Relaxed structures: In(101) on MgWO4(010) (wolframite structure)

The metal film is strained to fit the substrate, and the learned potential PET-MAD placed it. DFT then relaxed the substrate's upper half and the film's two nearest planes, with the rest of the film rigid.

The strained film alone (40 In atoms), relaxed in r2SCAN+rVV10:
40
Lattice="-4.8724 -4.6683 0 9.8975 -9.3366 0 0 0 32.2467" pbc="T T F"
In 1.86 -10.789 18.334
In 0.789 -4.292 18.335
In 4.787 -11.768 18.396
In 7.19 -9.426 18.427
In 4.276 -8.448 18.396
In 1.281 -7.567 18.392
In -1.673 -6.636 18.389
In 3.74 -5.242 18.436
In -2.189 -3.405 18.445
In 0.232 -1.058 18.456
In 5.597 -13.452 21.204
In 8.017 -11.111 21.194
In 5.069 -10.167 21.178
In 2.114 -9.238 21.184
In -0.836 -8.302 21.173
In 7.524 -7.817 21.18
In 4.573 -6.912 21.182
In 1.612 -5.967 21.174
In -1.34 -5.06 21.183
In 1.076 -2.727 21.194
In 6.205 -11.747 23.878
In 3.251 -10.813 23.878
In 8.641 -9.413 23.878
In 5.687 -8.479 23.878
In 2.733 -7.546 23.878
In -0.221 -6.612 23.878
In -3.175 -5.678 23.878
In 5.17 -5.211 23.878
In 2.216 -4.278 23.878
In -0.738 -3.344 23.878
In 4.346 -12.395 26.578
In 6.782 -10.061 26.578
In 3.828 -9.127 26.578
In 0.875 -8.194 26.578
In -2.079 -7.26 26.578
In 6.265 -6.793 26.578
In 3.311 -5.86 26.578
In 0.357 -4.926 26.578
In -2.597 -3.992 26.578
In -0.161 -1.658 26.578

The substrate's slab alone (16 Mg, 64 O and 16 W atoms), relaxed in r2SCAN+rVV10:
96
Lattice="-4.8724 -4.6683 0 9.8975 -9.3366 0 0 0 32.2467" pbc="T T F"
O 4.659 -10.532 5.5
O 2.884 -8.118 5.506
O 7.795 -8.118 5.506
O -0.289 -5.864 5.5
O 4.621 -5.864 5.5
O -2.065 -3.45 5.506
O 2.846 -3.45 5.506
O -0.328 -1.196 5.5
Mg 1.317 -9.325 6.029
Mg 6.228 -9.325 6.029
Mg -3.632 -4.656 6.029
Mg 1.279 -4.656 6.029
W 3.79 -11.654 6.571
W -1.159 -6.986 6.571
W 3.751 -6.986 6.571
W -1.197 -2.318 6.571
O 5.299 -12.694 7.076
O 2.275 -10.632 7.076
O 7.185 -10.632 7.076
O 0.35 -8.025 7.076
O 5.261 -8.025 7.076
O -2.674 -5.964 7.076
O 2.237 -5.964 7.076
O 0.312 -3.357 7.076
O 4.705 -10.649 8.261
O 2.818 -8.019 8.265
O 7.728 -8.019 8.265
O -0.244 -5.981 8.261
O 4.667 -5.981 8.261
O -2.131 -3.351 8.265
O 2.78 -3.351 8.265
O -0.282 -1.312 8.261
W 6.237 -11.674 8.715
W 1.288 -7.005 8.715
W 6.199 -7.005 8.715
W 1.25 -2.337 8.715
Mg 3.759 -9.337 9.537
Mg 8.67 -9.337 9.537
Mg -1.189 -4.668 9.537
Mg 3.721 -4.668 9.537
O 5.501 -12.871 9.819
O 2.056 -10.47 9.819
O 6.966 -10.47 9.819
O 0.553 -8.203 9.819
O 5.463 -8.203 9.819
O -2.893 -5.802 9.819
O 2.017 -5.802 9.819
O 0.514 -3.535 9.819
O 4.511 -10.47 11.195
O 3.008 -8.203 11.195
O 7.918 -8.203 11.195
O -0.438 -5.802 11.195
O 4.473 -5.802 11.195
O -1.941 -3.535 11.195
O 2.97 -3.535 11.195
O -0.476 -1.133 11.195
Mg 1.304 -9.337 11.476
Mg 6.215 -9.337 11.476
Mg -3.645 -4.668 11.476
Mg 1.266 -4.668 11.476
W 3.778 -11.669 12.298
W -1.171 -7.001 12.298
W 3.739 -7.001 12.298
W -1.209 -2.333 12.298
O 5.309 -12.692 12.75
O 2.248 -10.652 12.748
O 7.158 -10.652 12.748
O 0.36 -8.023 12.75
O 5.271 -8.023 12.75
O -2.701 -5.984 12.748
O 2.209 -5.984 12.748
O 0.322 -3.355 12.75
O 4.72 -10.645 13.936
O 2.793 -8.037 13.937
O 7.703 -8.037 13.937
O -0.229 -5.976 13.936
O 4.681 -5.976 13.936
O -2.156 -3.369 13.937
O 2.755 -3.369 13.937
O -0.267 -1.308 13.936
W 6.229 -11.679 14.442
W 1.28 -7.011 14.442
W 6.191 -7.011 14.442
W 1.242 -2.343 14.442
Mg 3.754 -9.343 14.98
Mg 8.664 -9.343 14.98
Mg -1.195 -4.675 14.98
Mg 3.716 -4.675 14.98
O 5.36 -12.803 15.508
O 2.187 -10.55 15.505
O 7.098 -10.55 15.505
O 0.411 -8.135 15.508
O 5.322 -8.135 15.508
O -2.762 -5.882 15.505
O 2.149 -5.882 15.505
O 0.373 -3.467 15.508

The strained film alone (40 In atoms), relaxed in r2SCAN+rVV10:
40
Lattice="-4.8724 -4.6683 0 9.8975 -9.3366 0 0 0 32.2467" pbc="T T F"
In 4.757 -11.904 17.641
In 7.193 -9.57 17.641
In 4.239 -8.636 17.641
In 1.285 -7.702 17.641
In -1.669 -6.769 17.641
In 6.675 -6.302 17.641
In 3.721 -5.368 17.641
In 0.767 -4.434 17.641
In -2.187 -3.501 17.641
In 0.249 -1.167 17.641
In 5.338 -10.253 20.42
In 2.384 -9.319 20.42
In -0.57 -8.385 20.42
In 7.774 -7.919 20.42
In 4.82 -6.985 20.42
In 1.866 -6.051 20.42
In -1.088 -5.118 20.42
In -4.042 -4.184 20.42
In 1.348 -2.783 20.42
In -1.606 -1.85 20.42
In 6.42 -11.812 23.128
In 3.466 -10.879 23.128
In 8.856 -9.478 23.128
In 5.902 -8.545 23.128
In 2.948 -7.611 23.128
In -0.006 -6.677 23.128
In -2.96 -5.744 23.128
In 5.384 -5.277 23.128
In 2.43 -4.343 23.128
In -0.524 -3.41 23.128
In 4.561 -12.461 25.827
In 6.997 -10.127 25.827
In 4.043 -9.193 25.827
In 1.089 -8.259 25.827
In -1.865 -7.326 25.827
In 6.479 -6.859 25.827
In 3.525 -5.925 25.827
In 0.571 -4.991 25.827
In -2.383 -4.058 25.827
In 0.054 -1.724 25.827
